Relaxed structures: Re(0001) on TaN-ended Ta2N(11−21) (ε-Fe2N structure)

The metal film is strained to fit the substrate, and the learned potential PET-MAD placed it. DFT then relaxed the substrate's upper half and the film's two nearest planes, with the rest of the film rigid.

The substrate's slab alone (12 N and 24 Ta atoms), relaxed in r2SCAN+rVV10:
36
Lattice="7.2167 0 0 -1.4244 7.0747 0 0 0 28.0779" pbc="T T F"
N 6.233 2.823 5.509
N 2.696 5.732 5.5
N 2.428 1.993 6.25
N -0.888 6.657 6.272
Ta 1.23 6.898 6.319
Ta 4.594 2.221 6.433
Ta -0.627 4.531 6.443
Ta 0.334 1.699 6.528
Ta 2.252 4.109 6.603
Ta 4.216 6.408 6.634
N 4.171 0.513 7.636
Ta 4.566 4.19 8.512
Ta 2.63 1.798 8.577
Ta -0.744 6.535 8.568
N 2.437 3.913 8.749
Ta 5.608 1.317 8.951
Ta 0.323 3.675 8.95
Ta 2.253 6.033 8.95
N 2.186 0.202 9.929
N 6.064 4.921 9.909
Ta 0.672 1.397 10.906
Ta 2.636 3.751 10.883
Ta 4.545 6.093 10.89
N 5.786 1.165 11.14
Ta 5.628 3.311 11.245
Ta 3.678 0.937 11.301
Ta 0.317 5.659 11.281
N 2.136 2.181 12.268
Ta 6.002 1.037 13.227
Ta 0.628 3.438 13.152
Ta 2.575 5.771 13.171
Ta 1.605 0.533 13.448
Ta 3.693 3.016 13.411
Ta 5.526 5.312 13.439
N 5.766 3.152 13.602
N 0.449 5.518 13.586

The strained film alone (32 Re atoms), relaxed in r2SCAN+rVV10:
32
Lattice="7.2167 0 0 -1.4244 7.0747 0 0 0 28.0779" pbc="T T F"
Re 4.04 0.051 15.746
Re 6.568 0.936 15.746
Re 1.879 1.82 15.746
Re 4.408 2.704 15.746
Re -0.281 3.589 15.746
Re 2.247 4.473 15.746
Re 4.775 5.357 15.746
Re 0.087 6.242 15.746
Re 0.9 0.624 17.864
Re 3.428 1.508 17.864
Re 5.957 2.393 17.864
Re 1.268 3.277 17.864
Re 3.796 4.162 17.864
Re -0.892 5.046 17.864
Re 1.636 5.93 17.864
Re 4.164 6.814 17.864
Re 4.05 0.064 20.176
Re 6.578 0.948 20.176
Re 1.89 1.832 20.176
Re 4.418 2.717 20.176
Re -0.27 3.601 20.176
Re 2.258 4.485 20.176
Re 4.786 5.37 20.176
Re 0.097 6.254 20.176
Re 0.924 0.653 22.401
Re 3.453 1.538 22.401
Re 5.981 2.422 22.401
Re 1.292 3.306 22.401
Re 3.821 4.191 22.401
Re -0.868 5.075 22.401
Re 1.66 5.959 22.401
Re 4.188 6.843 22.401
